Relaxed structures from a DFT study of an O vacancy holding one H in amorphous InGaZnO4 (cooled at 270 K/ps)

They can include metastable forms and reference structures, such as a clean host or a free molecule. Learned potentials proposed many of the starting structures, and made any amorphous part.

A periodic cell (Ga24HIn24O95Zn24, charge +1), relaxed in HSE06:
168
Lattice="12.9061 0 0 0 12.9061 0 0 0 12.9061" pbc="T T T"
O 6.817 5.464 0.03
O 2.509 7.223 0.166
O 1.983 12.276 0.21
O 4.187 1.466 0.418
Zn 5.445 3.112 0.428
Zn 6.32 7.316 0.465
Ga 10.631 10.436 0.699
O 6.227 12.051 0.658
O 11.299 12.131 0.656
O 9.961 4.295 0.869
Zn 10.397 2.388 1.126
O 7.299 2.774 1.12
In 1.203 5.895 1.061
O 12.086 6.23 1.094
O 8.908 10.476 1.333
Zn 1.041 2.262 1.442
O 11.547 9.062 1.455
In 7.933 4.729 1.556
In 3.211 8.453 1.704
O 1.539 9.977 1.73
O 4.922 7.245 1.839
O 1.655 4.098 1.951
O 12.087 1.879 2.143
O 9.593 0.939 2.184
O 3.963 12.195 2.185
Ga 4.177 1.22 2.312
Ga 11.217 0.074 2.36
Zn 7.72 1.325 2.389
Zn 10.912 5.423 2.38
O 8.195 7.486 2.361
In 1.88 12.085 2.469
Ga 8.257 9.29 2.558
Zn 5.909 11.802 2.589
O 4.464 3.09 2.717
O 2.271 1.361 2.758
O 1.621 7.376 2.834
In 0.106 8.81 2.883
O 6.573 10.014 2.995
O 12.681 12.001 2.991
O 5.929 0.785 3.199
Ga 2.944 3.987 3.209
O 9.147 4.987 3.312
O 6.559 5.218 3.27
Ga 5.103 6.404 3.437
O 12.176 4.763 3.737
O 3.785 8.861 3.775
Zn 5.933 3.46 3.907
Ga 7.858 6.559 3.92
O 11.698 7.492 3.931
O 7.692 2.482 4.032
O 9.437 9.71 3.98
In 12.161 2.791 4.067
O 3.657 5.514 4.218
Ga 5.543 9.16 4.254
O 6.202 7.46 4.523
O 2.009 12.235 4.601
O 10.539 12.409 4.634
Ga 8.94 3.667 4.665
O 2.169 3.442 4.816
Ga 10.313 8.31 4.821
Zn 1.952 1.472 4.867
Ga 12.445 6.094 4.943
O 7.56 12.216 4.873
In 2.383 7.917 4.973
O 0.757 9.27 4.971
Ga 9.158 11.248 5.032
O 10.395 2.686 5.069
In 12.706 12.273 5.053
Ga 6.776 1.123 5.16
O 0.058 1.395 5.23
O 9.093 7.022 5.164
O 1.272 6.22 5.603
O 5.707 2.782 5.702
O 5.339 10.229 5.73
Zn 9.892 1.005 5.817
Ga 2.556 4.899 5.839
In 3.516 12.067 5.941
O 5.379 0.079 6.09
O 8.385 4.579 6.147
O 11.03 9.073 6.342
O 11.384 6.072 6.434
Ga 6.686 11.396 6.39
O 8.024 1.415 6.584
Ga 12.812 9.609 6.58
O 8.412 10.498 6.574
Zn 4.456 1.823 6.737
Ga 9.55 5.892 6.731
O 2.653 1.135 6.761
O 12.691 11.38 6.874
Zn 6.637 3.96 7.023
O 3.28 7.936 6.966
O 5.785 5.68 7.144
O 2.961 10.866 7.407
O 10.021 12.827 7.477
O 3.086 4.695 7.558
H 12.865 0.746 7.733
O 8.839 7.292 7.715
In 4.603 9.567 7.703
Zn 7.032 6.845 7.916
In 9.554 9.275 7.877
Zn 12.053 7.113 7.959
O 5.975 11.111 8.108
Ga 8.623 0.835 8.228
O 0.395 8.813 8.194
In 4.247 6.441 8.284
In 1.515 1.605 8.532
O 9.983 4.977 8.546
In 11.742 12.507 8.519
O 4.573 2.307 8.556
O 5.642 8.071 8.686
Zn 2.206 8.443 8.655
O 0.121 5.697 8.761
O 7.087 3.479 8.901
Zn 11.793 4.27 8.899
Ga 3.658 3.772 9.106
O 9.644 2.075 9.156
Ga 8.853 3.706 9.238
O 10.906 8.06 9.198
Zn 2.645 11.415 9.243
O 12.778 2.658 9.262
O 10.899 10.728 9.278
O 7.329 0.239 9.397
O 8.403 9.448 9.626
O 3.352 9.708 9.645
Zn 9.533 6.753 9.755
O 2.737 6.916 9.807
Ga 6.165 11.697 9.816
O 1.708 12.888 9.784
In 5.914 1.675 9.904
O 7.552 6.443 9.924
O 4.674 5.039 9.984
O 2.433 2.891 10.11
In 12.314 9.405 10.176
Zn 11.083 2.095 10.504
In 0.851 6.334 10.494
In 6.841 8.311 10.555
Ga 9.583 10.398 10.593
O 11.713 0.212 10.659
O 4.914 12.798 10.693
In 6.65 4.846 10.896
O 6.039 10.303 10.984
Zn 0.602 3.4 11.066
O 11.572 3.963 11.073
O 8.72 4.077 11.086
Zn 4.219 9.182 11.258
O 0.055 7.921 11.45
O 0.67 10.689 11.351
O 6.34 2.788 11.522
O 8.793 11.705 11.549
In 0.673 0.015 11.588
O 10.092 6.519 11.655
O 5.108 7.502 11.651
In 3.643 6 11.76
O 1.429 5.016 11.922
O 10.692 9.632 11.886
Ga 10.218 4.749 11.984
Zn 10.233 12.857 12.074
O 9.907 1.807 12.232
Zn 8.121 2.439 12.204
Zn 2.955 2.687 12.171
O 1.076 1.978 12.413
O 7.503 8.611 12.56
O 4.01 4.199 12.685
In 11.34 7.691 12.741
In 7.375 10.645 12.722
O 3.562 10.065 12.847
Ga 1.735 10.423 12.807
In 4.314 12.304 12.774
